Relaxed crystal structures

Ti7V8SiO28 (P1), relaxed in r2SCAN+U:
{"group": "P1", "cell": {"a": 6.217, "b": 8.505, "c": 10.164, "alpha": 90.37, "beta": 99.83, "gamma": 90.41}, "sites": [["Si", "1a", 0.2301, 0.0056, 0.1994], ["Ti", "1a", 0.2486, -0.0073, 0.6902], ["Ti", "1a", 0.7368, 0.0099, 0.292], ["Ti", "1a", 0.7338, -0.0005, 0.796], ["Ti", "1a", 0.7557, 0.5007, 0.198], ["Ti", "1a", 0.7537, 0.496, 0.7001], ["Ti", "1a", 0.2407, 0.502, 0.3026], ["Ti", "1a", 0.2389, 0.5006, 0.8079], ["V", "1a", 0.0176, 0.3099, 0.0045], ["V", "1a", 0.0117, 0.6935, 0.0045], ["V", "1a", 0.5147, 0.8187, -0.0014], ["V", "1a", 0.5177, 0.1836, -0.0015], ["V", "1a", 0.0065, 0.3129, 0.5026], ["V", "1a", -0.0158, 0.6861, 0.5001], ["V", "1a", 0.5012, 0.8147, 0.4852], ["V", "1a", 0.5008, 0.1863, 0.4938], ["O", "1a", 1.008, 0.0123, 0.2595], ["O", "1a", -0.016, -0.0117, 0.7372], ["O", "1a", 0.499, 0.4911, 0.2525], ["O", "1a", 0.4997, 0.5102, 0.7602], ["O", "1a", 0.4175, 0.0055, 0.3378], ["O", "1a", 0.4267, -0.0007, 0.8579], ["O", "1a", 0.602, 0.002, 0.11], ["O", "1a", 0.5575, -0.0038, 0.6144], ["O", "1a", 0.9307, 0.5048, 0.371], ["O", "1a", 0.9324, 0.4994, 0.8706], ["O", "1a", 0.0709, 0.5031, 0.1256], ["O", "1a", 0.0674, 0.4951, 0.6329], ["O", "1a", 0.2417, 0.1646, 0.1107], ["O", "1a", 0.2317, 0.8462, 0.1094], ["O", "1a", 0.2284, 0.1795, 0.6033], ["O", "1a", 0.2272, 0.8062, 0.5984], ["O", "1a", 0.7572, 0.1902, 0.3988], ["O", "1a", 0.76, 0.8321, 0.3968], ["O", "1a", 0.7769, 0.1794, 0.9], ["O", "1a", 0.7692, 0.8196, 0.8998], ["O", "1a", 0.7345, 0.6831, 0.1055], ["O", "1a", 0.7436, 0.3154, 0.1061], ["O", "1a", 0.7241, 0.6708, 0.5889], ["O", "1a", 0.726, 0.3103, 0.6118], ["O", "1a", 0.2652, 0.6888, 0.3882], ["O", "1a", 0.2635, 0.3211, 0.4052], ["O", "1a", 0.2672, 0.6845, 0.9113], ["O", "1a", 0.2743, 0.319, 0.91]]}

Ti7V8BO28 (P1), relaxed in r2SCAN+U:
{"group": "P1", "cell": {"a": 6.275, "b": 8.221, "c": 10.03, "alpha": 89.58, "beta": 101.6, "gamma": 89.62}, "sites": [["B", "1a", 0.2446, 0.017, 0.2026], ["Ti", "1a", 0.255, -0.052, 0.6948], ["Ti", "1a", 0.7851, 0.0147, 0.2957], ["Ti", "1a", 0.7629, 0.0266, 0.7785], ["Ti", "1a", 0.7303, 0.522, 0.2027], ["Ti", "1a", 0.7261, 0.4563, 0.6982], ["Ti", "1a", 0.2377, 0.5199, 0.3079], ["Ti", "1a", 0.2251, 0.5135, 0.7973], ["V", "1a", 0.0424, 0.3032, 0.0063], ["V", "1a", -0.0029, 0.6973, -0.0046], ["V", "1a", 0.4671, 0.8283, 0.0252], ["V", "1a", 0.5142, 0.1809, 0.0009], ["V", "1a", 0.0464, 0.2841, 0.4829], ["V", "1a", -0.0252, 0.6541, 0.5149], ["V", "1a", 0.5198, 0.7805, 0.4442], ["V", "1a", 0.4897, 0.1385, 0.4918], ["O", "1a", 0.0487, 0.0317, 0.2559], ["O", "1a", 0.0176, 0.0604, 0.7312], ["O", "1a", 0.4997, 0.6036, 0.2794], ["O", "1a", 0.4872, 0.5229, 0.758], ["O", "1a", 0.4371, -0.0064, 0.3254], ["O", "1a", 0.4324, -0.0247, 0.8706], ["O", "1a", 0.631, 0.002, 0.1146], ["O", "1a", 0.5512, -0.0662, 0.6208], ["O", "1a", 0.9368, 0.4931, 0.3653], ["O", "1a", 0.9228, 0.5012, 0.8622], ["O", "1a", 0.049, 0.5003, 0.1307], ["O", "1a", 0.0386, 0.4345, 0.6297], ["O", "1a", 0.2614, 0.1567, 0.114], ["O", "1a", 0.2425, 0.8643, 0.117], ["O", "1a", 0.2218, 0.0982, 0.5463], ["O", "1a", 0.1477, 0.7434, 0.6762], ["O", "1a", 0.7728, 0.1857, 0.4124], ["O", "1a", 0.8115, 0.832, 0.4033], ["O", "1a", 0.7771, 0.1912, 0.9222], ["O", "1a", 0.8493, 0.8496, 0.8781], ["O", "1a", 0.7022, 0.6939, 0.0713], ["O", "1a", 0.65, 0.3392, 0.1322], ["O", "1a", 0.6924, 0.6132, 0.559], ["O", "1a", 0.6444, 0.2475, 0.6525], ["O", "1a", 0.2372, 0.6926, 0.4292], ["O", "1a", 0.3035, 0.3343, 0.4032], ["O", "1a", 0.267, 0.6678, 0.9403], ["O", "1a", 0.2743, 0.3238, 0.9051]]}

LiTi7V7O24(SO4) (P1), relaxed in r2SCAN+U:
{"group": "P1", "cell": {"a": 6.429, "b": 8.066, "c": 10.267, "alpha": 93.78, "beta": 102.92, "gamma": 87.81}, "sites": [["S", "1a", 0.1933, -0.0116, 0.2072], ["Ti", "1a", 0.2515, 0.0333, 0.6957], ["Ti", "1a", 0.7345, -0.0214, 0.2883], ["Ti", "1a", 0.7315, -0.0469, 0.788], ["Ti", "1a", 0.7023, 0.5026, 0.2151], ["Ti", "1a", 0.7266, 0.5094, 0.7077], ["Ti", "1a", 0.2423, 0.4698, 0.315], ["Ti", "1a", 0.2334, 0.4536, 0.795], ["V", "1a", 0.0148, 0.3122, 0.0046], ["V", "1a", 0.0512, 0.6753, -0.0064], ["V", "1a", 0.5206, 0.8154, 0.0053], ["V", "1a", 0.5604, 0.194, -0.0198], ["V", "1a", -0.0189, 0.345, 0.4999], ["V", "1a", -0.0437, 0.7657, 0.5786], ["V", "1a", 0.4735, 0.8374, 0.4938], ["Li", "1a", 0.5104, 0.2157, 0.5046], ["O", "1a", 0.0252, -0.0898, 0.2565], ["O", "1a", -0.0083, -0.0684, 0.7305], ["O", "1a", 0.483, 0.399, 0.2505], ["O", "1a", 0.5055, 0.4397, 0.775], ["O", "1a", 0.3928, -0.008, 0.3155], ["O", "1a", 0.441, -0.0192, 0.8544], ["O", "1a", 0.605, 0.0286, 0.1069], ["O", "1a", 0.5297, 0.0372, 0.6337], ["O", "1a", 0.9324, 0.5056, 0.3584], ["O", "1a", 0.9471, 0.4776, 0.8618], ["O", "1a", 0.0923, 0.5151, 0.1217], ["O", "1a", 0.0525, 0.5528, 0.6434], ["O", "1a", 0.1343, 0.1557, 0.165], ["O", "1a", 0.2308, 0.877, 0.0924], ["O", "1a", 0.1465, 0.2429, 0.6685], ["O", "1a", 0.1994, 0.8752, 0.5539], ["O", "1a", 0.8254, 0.159, 0.3743], ["O", "1a", 0.7395, 0.8473, 0.4391], ["O", "1a", 0.8059, 0.1447, 0.8957], ["O", "1a", 0.7796, 0.7925, 0.9272], ["O", "1a", 0.6485, 0.7181, 0.1703], ["O", "1a", 0.7437, 0.3645, 0.0723], ["O", "1a", 0.6682, 0.7256, 0.653], ["O", "1a", 0.7222, 0.3669, 0.5692], ["O", "1a", 0.3497, 0.6565, 0.3936], ["O", "1a", 0.2489, 0.3181, 0.4383], ["O", "1a", 0.289, 0.6598, 0.9116], ["O", "1a", 0.2759, 0.2908, 0.9356]]}

MgTi7V7O24(SO4) (P1), relaxed in r2SCAN+U:
{"group": "P1", "cell": {"a": 7.277, "b": 8.663, "c": 8.741, "alpha": 89.77, "beta": 102.66, "gamma": 91.39}, "sites": [["S", "1a", 0.2985, -0.0229, 0.0843], ["Ti", "1a", 0.8216, 0.0072, 0.5637], ["Ti", "1a", 0.6708, -0.0027, 0.9114], ["Ti", "1a", 0.1609, 0.0019, 0.4174], ["Ti", "1a", 0.5673, 0.491, 0.8036], ["Ti", "1a", 0.0739, 0.4982, 0.3296], ["Ti", "1a", 0.4215, 0.4987, 0.1687], ["Ti", "1a", 0.9457, 0.4997, 0.697], ["V", "1a", 0.9827, 0.3174, 0.0061], ["V", "1a", 0.9909, 0.6845, 0.0078], ["V", "1a", 0.5043, 0.3187, 0.4908], ["V", "1a", 0.5054, 0.681, 0.5017], ["Mg", "1a", 0.2513, 0.1827, 0.7648], ["V", "1a", 0.2606, 0.8234, 0.7189], ["V", "1a", 0.7399, 0.8101, 0.2431], ["V", "1a", 0.7353, 0.1901, 0.2418], ["O", "1a", 0.199, -0.0622, 0.2086], ["O", "1a", 0.8075, 0.0043, 0.7672], ["O", "1a", 0.4672, 0.4875, 0.9755], ["O", "1a", 0.041, 0.472, 0.5259], ["O", "1a", 0.5073, -0.0044, 0.1467], ["O", "1a", 0.089, 0.0174, 0.6209], ["O", "1a", 0.4273, -0.0026, 0.7978], ["O", "1a", 0.8854, 0.0047, 0.3264], ["O", "1a", 0.8233, 0.4951, 0.9064], ["O", "1a", 0.3481, 0.5014, 0.4022], ["O", "1a", 0.1565, 0.4904, 0.1044], ["O", "1a", 0.6863, 0.502, 0.5966], ["O", "1a", 0.2257, 0.1225, 0.0075], ["O", "1a", 0.256, 0.8422, -0.0216], ["O", "1a", 0.717, 0.1869, 0.4858], ["O", "1a", 0.7078, 0.8259, 0.4865], ["O", "1a", 0.7603, 0.178, 0.02], ["O", "1a", 0.762, 0.8278, 0.0254], ["O", "1a", 0.3013, 0.1647, 0.4316], ["O", "1a", 0.2842, 0.8254, 0.5024], ["O", "1a", 0.4506, 0.3172, 0.7012], ["O", "1a", 0.4688, 0.6743, 0.7165], ["O", "1a", 0.9495, 0.324, 0.2392], ["O", "1a", 0.9491, 0.6701, 0.2517], ["O", "1a", 0.5351, 0.3244, 0.2549], ["O", "1a", 0.5294, 0.6799, 0.2547], ["O", "1a", 0.0513, 0.3223, 0.8077], ["O", "1a", 0.0538, 0.6852, 0.7668]]}

NiTi7V7O24(PO4) (P1), relaxed in r2SCAN+U:
{"group": "P1", "cell": {"a": 7.299, "b": 8.602, "c": 8.674, "alpha": 89.95, "beta": 101.67, "gamma": 89.89}, "sites": [["P", "1a", 0.307, -0.0021, 0.0845], ["Ti", "1a", 0.8106, -0.0042, 0.5642], ["Ti", "1a", 0.6646, 0.003, 0.9254], ["Ti", "1a", 0.1551, 0, 0.4247], ["Ti", "1a", 0.5802, 0.4999, 0.8155], ["Ti", "1a", 0.076, 0.4958, 0.3228], ["Ti", "1a", 0.4266, 0.5011, 0.1774], ["Ti", "1a", 0.9406, 0.4993, 0.693], ["V", "1a", 0.0024, 0.3099, 0.0028], ["V", "1a", 0.0042, 0.6876, 0.0012], ["V", "1a", 0.5019, 0.3196, 0.5006], ["V", "1a", 0.503, 0.6829, 0.5025], ["V", "1a", 0.2536, 0.1811, 0.7293], ["V", "1a", 0.2558, 0.8222, 0.7329], ["V", "1a", 0.7421, 0.811, 0.2387], ["Ni", "1a", 0.7466, 0.1906, 0.249], ["O", "1a", 0.2491, -0.0057, 0.2432], ["O", "1a", 0.7655, -0.0193, 0.7583], ["O", "1a", 0.4797, 0.5021, 0.9846], ["O", "1a", 0.0383, 0.4941, 0.5228], ["O", "1a", 0.5257, -0.0061, 0.1202], ["O", "1a", 0.0719, 0.0011, 0.6371], ["O", "1a", 0.4098, 0.003, 0.7991], ["O", "1a", 0.897, 0.9941, 0.3334], ["O", "1a", 0.8367, 0.5004, 0.909], ["O", "1a", 0.3456, 0.503, 0.4046], ["O", "1a", 0.1582, 0.5007, 0.096], ["O", "1a", 0.6866, 0.4999, 0.5971], ["O", "1a", 0.2308, 0.1485, 0.999], ["O", "1a", 0.2266, 0.8515, 0.9929], ["O", "1a", 0.7001, 0.1761, 0.4916], ["O", "1a", 0.7134, 0.8114, 0.4837], ["O", "1a", 0.7812, 0.178, 0.0089], ["O", "1a", 0.7851, 0.824, 0.0234], ["O", "1a", 0.2724, 0.1795, 0.5068], ["O", "1a", 0.2762, 0.8224, 0.5103], ["O", "1a", 0.469, 0.3229, 0.7209], ["O", "1a", 0.4742, 0.6806, 0.7237], ["O", "1a", 0.9726, 0.318, 0.2382], ["O", "1a", 0.9598, 0.6731, 0.2403], ["O", "1a", 0.5365, 0.3278, 0.263], ["O", "1a", 0.5309, 0.6838, 0.2566], ["O", "1a", 0.0518, 0.3155, 0.7869], ["O", "1a", 0.0541, 0.6823, 0.7859]]}

Ti6V8O20(BO4)(PO4) (P1), relaxed in r2SCAN+U:
{"group": "P1", "cell": {"a": 7.211, "b": 8.308, "c": 8.674, "alpha": 91.92, "beta": 104.34, "gamma": 93.36}, "sites": [["B", "1a", 0.3137, -0.0204, 0.0814], ["P", "1a", 0.7019, 0.0261, 0.8953], ["Ti", "1a", 0.8445, 0.0078, 0.5769], ["Ti", "1a", 0.1583, -0.0335, 0.3824], ["Ti", "1a", 0.5768, 0.5033, 0.8309], ["Ti", "1a", 0.0553, 0.4991, 0.3111], ["Ti", "1a", 0.43, 0.5092, 0.1903], ["Ti", "1a", 0.9319, 0.4949, 0.6875], ["V", "1a", -0.0039, 0.2972, -0.0118], ["V", "1a", 0.0322, 0.714, 0.0086], ["V", "1a", 0.4981, 0.31, 0.4807], ["V", "1a", 0.4922, 0.6853, 0.5186], ["V", "1a", 0.2743, 0.1703, 0.7981], ["V", "1a", 0.2647, 0.8221, 0.7466], ["V", "1a", 0.6997, 0.794, 0.1815], ["V", "1a", 0.7212, 0.1601, 0.2547], ["O", "1a", 0.1835, -0.0764, 0.1806], ["O", "1a", 0.8391, 1.0894, 0.7964], ["O", "1a", 0.5471, 0.5689, 1.0327], ["O", "1a", -0.0211, 0.5003, 0.4923], ["O", "1a", 0.5221, -0.0122, 0.1642], ["O", "1a", 0.1164, 0.0066, 0.6524], ["O", "1a", 0.4917, 0.0014, 0.8038], ["O", "1a", 0.8816, -0.0371, 0.3488], ["O", "1a", 0.8449, 0.4967, 0.9039], ["O", "1a", 0.3226, 0.492, 0.3969], ["O", "1a", 0.1681, 0.5007, 0.0915], ["O", "1a", 0.657, 0.4988, 0.6065], ["O", "1a", 0.2476, 0.1329, 1.0059], ["O", "1a", 0.2681, 0.8405, 0.9647], ["O", "1a", 0.7273, 0.1828, 0.4839], ["O", "1a", 0.6942, 0.8429, 0.5885], ["O", "1a", 0.7315, 0.1727, 0.0159], ["O", "1a", 0.7774, 0.8717, -0.023], ["O", "1a", 0.3002, 0.1482, 0.4427], ["O", "1a", 0.26, 0.7961, 0.4943], ["O", "1a", 0.4555, 0.3144, 0.7411], ["O", "1a", 0.4428, 0.6657, 0.7359], ["O", "1a", 0.9606, 0.3008, 0.2299], ["O", "1a", 0.9298, 0.6712, 0.1968], ["O", "1a", 0.5414, 0.3297, 0.2656], ["O", "1a", 0.556, 0.6925, 0.3086], ["O", "1a", 0.0818, 0.3342, 0.7949], ["O", "1a", 0.0307, 0.6902, 0.7685]]}

NiTi7V7O24(PO4) (P1), relaxed in HSE06:
{"group": "P1", "cell": {"a": 7.285, "b": 8.557, "c": 8.65, "alpha": 89.93, "beta": 101.43, "gamma": 89.89}, "sites": [["P", "1a", 0.3053, -0.0027, 0.0835], ["Ti", "1a", 0.8116, -0.0027, 0.5655], ["Ti", "1a", 0.6656, 0.0031, 0.9266], ["Ti", "1a", 0.1571, 0, 0.4256], ["Ti", "1a", 0.5794, 0.4999, 0.8159], ["Ti", "1a", 0.076, 0.4966, 0.322], ["Ti", "1a", 0.4273, 0.5004, 0.1785], ["Ti", "1a", 0.9398, 0.4989, 0.6922], ["V", "1a", 0.0023, 0.3102, 0.0021], ["V", "1a", 0.0041, 0.6878, 0.0003], ["V", "1a", 0.5014, 0.3198, 0.5007], ["V", "1a", 0.5028, 0.6828, 0.5021], ["V", "1a", 0.255, 0.1804, 0.7305], ["V", "1a", 0.2568, 0.8222, 0.7334], ["V", "1a", 0.7453, 0.8104, 0.2408], ["Ni", "1a", 0.7505, 0.1928, 0.2527], ["O", "1a", 0.2464, -0.0055, 0.2423], ["O", "1a", 0.7651, -0.0169, 0.7585], ["O", "1a", 0.4857, 0.5017, 0.9881], ["O", "1a", 0.0309, 0.4946, 0.5189], ["O", "1a", 0.5228, -0.0081, 0.1183], ["O", "1a", 0.0723, 0.0009, 0.6371], ["O", "1a", 0.412, 0.0025, 0.8004], ["O", "1a", 0.8993, 0.9941, 0.3349], ["O", "1a", 0.8363, 0.5003, 0.9083], ["O", "1a", 0.3429, 0.5032, 0.4043], ["O", "1a", 0.1596, 0.5013, 0.0944], ["O", "1a", 0.6854, 0.5002, 0.5986], ["O", "1a", 0.2286, 0.1481, 0.9979], ["O", "1a", 0.2234, 0.8504, 0.9925], ["O", "1a", 0.7041, 0.1785, 0.494], ["O", "1a", 0.7105, 0.8148, 0.4842], ["O", "1a", 0.7819, 0.1774, 0.0095], ["O", "1a", 0.7855, 0.8246, 0.0233], ["O", "1a", 0.2757, 0.1782, 0.5065], ["O", "1a", 0.2786, 0.8237, 0.5095], ["O", "1a", 0.466, 0.3243, 0.7226], ["O", "1a", 0.47, 0.6786, 0.7245], ["O", "1a", 0.9742, 0.3195, 0.237], ["O", "1a", 0.9614, 0.6738, 0.2393], ["O", "1a", 0.5349, 0.3271, 0.2639], ["O", "1a", 0.5359, 0.6805, 0.2592], ["O", "1a", 0.0513, 0.3163, 0.7849], ["O", "1a", 0.0523, 0.6814, 0.7831]]}

NaTi7V7O24(SO4) (P1), relaxed in r2SCAN+U:
{"group": "P1", "cell": {"a": 7.354, "b": 8.631, "c": 8.741, "alpha": 89.59, "beta": 102.19, "gamma": 89.79}, "sites": [["S", "1a", 0.3068, 0.0003, 0.0894], ["Ti", "1a", 0.8079, -0.0104, 0.566], ["Ti", "1a", 0.6707, -0.0026, 0.9108], ["Ti", "1a", 0.1487, 0.0039, 0.4297], ["Ti", "1a", 0.5802, 0.5, 0.8188], ["Ti", "1a", 0.0781, 0.4919, 0.3206], ["Ti", "1a", 0.4252, 0.4999, 0.1803], ["Ti", "1a", 0.942, 0.5033, 0.6913], ["V", "1a", -0.0012, 0.3154, -0.002], ["V", "1a", -0.0021, 0.6888, -0.0005], ["V", "1a", 0.4962, 0.3215, 0.5039], ["V", "1a", 0.502, 0.6824, 0.5071], ["V", "1a", 0.2527, 0.1856, 0.7236], ["V", "1a", 0.2574, 0.8253, 0.7278], ["V", "1a", 0.7464, 0.8023, 0.2467], ["Na", "1a", 0.7347, 0.1955, 0.2327], ["O", "1a", 0.2566, -0.0042, 0.2428], ["O", "1a", 0.7765, -0.0655, 0.7601], ["O", "1a", 0.5114, 0.4876, 0.0018], ["O", "1a", 0.0135, 0.4884, 0.5108], ["O", "1a", 0.5134, -0.004, 0.114], ["O", "1a", 0.0726, 0.0055, 0.6377], ["O", "1a", 0.4106, 0.006, 0.7944], ["O", "1a", 0.8988, 0.984, 0.3463], ["O", "1a", 0.8409, 0.5044, 0.9052], ["O", "1a", 0.3373, 0.5137, 0.4129], ["O", "1a", 0.1653, 0.5132, 0.0889], ["O", "1a", 0.6841, 0.4995, 0.6034], ["O", "1a", 0.2329, 0.1436, 0.0055], ["O", "1a", 0.2263, 0.8615, 0.001], ["O", "1a", 0.6786, 0.1629, 0.5243], ["O", "1a", 0.7108, 0.8063, 0.4827], ["O", "1a", 0.7909, 0.1734, 0.9712], ["O", "1a", 0.783, 0.8279, 0.0338], ["O", "1a", 0.2619, 0.1863, 0.5046], ["O", "1a", 0.2772, 0.8282, 0.5104], ["O", "1a", 0.4554, 0.3327, 0.7218], ["O", "1a", 0.47, 0.6798, 0.7281], ["O", "1a", 0.9972, 0.3161, 0.2223], ["O", "1a", 0.9584, 0.6672, 0.2343], ["O", "1a", 0.5019, 0.3243, 0.2788], ["O", "1a", 0.5321, 0.6813, 0.2598], ["O", "1a", 0.0623, 0.3227, 0.7872], ["O", "1a", 0.0625, 0.6841, 0.7863]]}

NaTi7V7O24(SO4) (P1), relaxed in HSE06:
{"group": "P1", "cell": {"a": 7.334, "b": 8.604, "c": 8.722, "alpha": 89.72, "beta": 102.01, "gamma": 89.84}, "sites": [["S", "1a", 0.3042, 0.0004, 0.09], ["Ti", "1a", 0.8089, -0.0097, 0.5661], ["Ti", "1a", 0.671, -0.0027, 0.9119], ["Ti", "1a", 0.1515, 0.0022, 0.4329], ["Ti", "1a", 0.5791, 0.5001, 0.8187], ["Ti", "1a", 0.0776, 0.4925, 0.3205], ["Ti", "1a", 0.4252, 0.5007, 0.18], ["Ti", "1a", 0.9423, 0.5027, 0.691], ["V", "1a", -0.0029, 0.316, -0.0023], ["V", "1a", -0.0031, 0.6879, -0.0002], ["V", "1a", 0.4984, 0.3227, 0.503], ["V", "1a", 0.5021, 0.6819, 0.5058], ["V", "1a", 0.2547, 0.1855, 0.7236], ["V", "1a", 0.2593, 0.824, 0.7292], ["V", "1a", 0.7496, 0.8009, 0.249], ["Na", "1a", 0.7366, 0.1941, 0.2353], ["O", "1a", 0.254, -0.0041, 0.2433], ["O", "1a", 0.7735, -0.0615, 0.7588], ["O", "1a", 0.5091, 0.4896, 0.0001], ["O", "1a", 0.0122, 0.4899, 0.5105], ["O", "1a", 0.5098, -0.0032, 0.1136], ["O", "1a", 0.0737, 0.0046, 0.639], ["O", "1a", 0.4106, 0.0057, 0.7956], ["O", "1a", 0.9031, 0.9822, 0.3486], ["O", "1a", 0.8394, 0.5039, 0.9052], ["O", "1a", 0.3354, 0.5131, 0.4117], ["O", "1a", 0.1657, 0.514, 0.0887], ["O", "1a", 0.6846, 0.4998, 0.604], ["O", "1a", 0.2295, 0.1432, 0.0069], ["O", "1a", 0.224, 0.8614, 0.0022], ["O", "1a", 0.6823, 0.1631, 0.5226], ["O", "1a", 0.7103, 0.8074, 0.483], ["O", "1a", 0.7903, 0.1725, 0.9722], ["O", "1a", 0.7837, 0.829, 0.0338], ["O", "1a", 0.2648, 0.1844, 0.5043], ["O", "1a", 0.2802, 0.8278, 0.5106], ["O", "1a", 0.4558, 0.333, 0.7217], ["O", "1a", 0.4681, 0.6783, 0.7283], ["O", "1a", 0.9958, 0.3191, 0.2217], ["O", "1a", 0.958, 0.6665, 0.2337], ["O", "1a", 0.505, 0.3276, 0.2783], ["O", "1a", 0.5345, 0.6799, 0.2609], ["O", "1a", 0.0617, 0.3233, 0.7862], ["O", "1a", 0.0603, 0.6833, 0.7858]]}

NaTi7V7O24(SO4) (P1), relaxed in r2SCAN+U:
{"group": "P1", "cell": {"a": 7.325, "b": 7.883, "c": 9.208, "alpha": 90.64, "beta": 105.43, "gamma": 89.8}, "sites": [["S", "1a", 0.3054, -0.0114, 0.114], ["Ti", "1a", 0.8086, 0.0103, 0.6136], ["Ti", "1a", 0.6566, -0.039, 0.9127], ["Ti", "1a", 0.1444, -0.0336, 0.4211], ["Ti", "1a", 0.5589, 0.5061, 0.866], ["Ti", "1a", 0.0569, 0.5014, 0.363], ["Ti", "1a", 0.4148, 0.4741, 0.1856], ["Ti", "1a", 0.9137, 0.4631, 0.6808], ["V", "1a", -0.0028, 0.3181, 0], ["V", "1a", -0.0077, 0.699, -0.0533], ["V", "1a", 0.4991, 0.3425, 0.5104], ["V", "1a", 0.5074, 0.7097, 0.4489], ["V", "1a", 0.2326, 0.2119, 0.6816], ["V", "1a", 0.2644, 0.8279, 0.7352], ["V", "1a", 0.7575, 0.8362, 0.2477], ["Na", "1a", 0.7164, 0.2187, 0.1861], ["O", "1a", 0.2855, -0.0914, 0.2548], ["O", "1a", 0.7861, -0.1131, 0.7764], ["O", "1a", 0.511, 0.4092, 0.0274], ["O", "1a", 0.0345, 0.3921, 0.5388], ["O", "1a", 0.51, -0.013, 0.1152], ["O", "1a", 0.0622, -0.0044, 0.6129], ["O", "1a", 0.4036, 0.0392, 0.7973], ["O", "1a", 0.9214, 0.0308, 0.3054], ["O", "1a", 0.8179, 0.4946, 0.8746], ["O", "1a", 0.3129, 0.5147, 0.3808], ["O", "1a", 0.1599, 0.5328, 0.0574], ["O", "1a", 0.6769, 0.5518, 0.5659], ["O", "1a", 0.2329, 0.1617, 0.1039], ["O", "1a", 0.1995, 0.8865, -0.0178], ["O", "1a", 0.7269, 0.2266, 0.617], ["O", "1a", 0.68, 0.8994, 0.4484], ["O", "1a", 0.7906, 0.149, -0.032], ["O", "1a", 0.8172, 0.8038, 0.0583], ["O", "1a", 0.2878, 0.1581, 0.4864], ["O", "1a", 0.3302, 0.8028, 0.5514], ["O", "1a", 0.4204, 0.3962, 0.6989], ["O", "1a", 0.4918, 0.7243, 0.8628], ["O", "1a", 0.9506, 0.3878, 0.1972], ["O", "1a", 0.9881, 0.7219, 0.3639], ["O", "1a", 0.5338, 0.3137, 0.3141], ["O", "1a", 0.5586, 0.6641, 0.2535], ["O", "1a", 0.0706, 0.2928, 0.8103], ["O", "1a", 0.0615, 0.6598, 0.7561]]}

NiTi7V7O24(PO4) (P1), relaxed in r2SCAN+U:
{"group": "P1", "cell": {"a": 7.291, "b": 7.694, "c": 9.188, "alpha": 90.77, "beta": 105.24, "gamma": 89.9}, "sites": [["P", "1a", 0.31, -0.0009, 0.1172], ["Ti", "1a", 0.8108, 0.005, 0.6181], ["Ti", "1a", 0.652, -0.0419, 0.9204], ["Ti", "1a", 0.1422, -0.0335, 0.413], ["Ti", "1a", 0.5618, 0.5006, 0.8671], ["Ti", "1a", 0.0548, 0.5011, 0.3626], ["Ti", "1a", 0.4108, 0.4589, 0.1791], ["Ti", "1a", 0.9061, 0.4596, 0.6788], ["V", "1a", 0.0048, 0.3194, 0.0005], ["V", "1a", -0.0071, 0.7094, -0.0554], ["V", "1a", 0.5047, 0.3369, 0.5007], ["V", "1a", 0.4916, 0.713, 0.4364], ["V", "1a", 0.2338, 0.214, 0.6814], ["V", "1a", 0.2615, 0.831, 0.7388], ["V", "1a", 0.7522, 0.8378, 0.2478], ["Ni", "1a", 0.722, 0.2186, 0.1791], ["O", "1a", 0.2884, -0.0921, 0.2625], ["O", "1a", 0.7901, -0.1146, 0.7861], ["O", "1a", 0.5241, 0.387, 0.0301], ["O", "1a", 0.0355, 0.3927, 0.5381], ["O", "1a", 0.5256, -0.0031, 0.1174], ["O", "1a", 0.0614, -0.0029, 0.6095], ["O", "1a", 0.4113, 0.0431, 0.7979], ["O", "1a", 0.9112, 0.0455, 0.3015], ["O", "1a", 0.8182, 0.4958, 0.8721], ["O", "1a", 0.309, 0.5019, 0.3666], ["O", "1a", 0.1614, 0.5342, 0.0579], ["O", "1a", 0.667, 0.5499, 0.5595], ["O", "1a", 0.2421, 0.1874, 0.1181], ["O", "1a", 0.1963, 0.8988, -0.0229], ["O", "1a", 0.7371, 0.2257, 0.6272], ["O", "1a", 0.6766, 0.8972, 0.4492], ["O", "1a", 0.7947, 0.1496, -0.0151], ["O", "1a", 0.8185, 0.7973, 0.0624], ["O", "1a", 0.2934, 0.1603, 0.4856], ["O", "1a", 0.3234, 0.7995, 0.5513], ["O", "1a", 0.4254, 0.3953, 0.6981], ["O", "1a", 0.4876, 0.7219, 0.8693], ["O", "1a", 0.9269, 0.3903, 0.1964], ["O", "1a", 0.9885, 0.7272, 0.3657], ["O", "1a", 0.568, 0.3034, 0.317], ["O", "1a", 0.5522, 0.656, 0.2433], ["O", "1a", 0.0747, 0.2907, 0.8117], ["O", "1a", 0.0581, 0.6599, 0.7526]]}
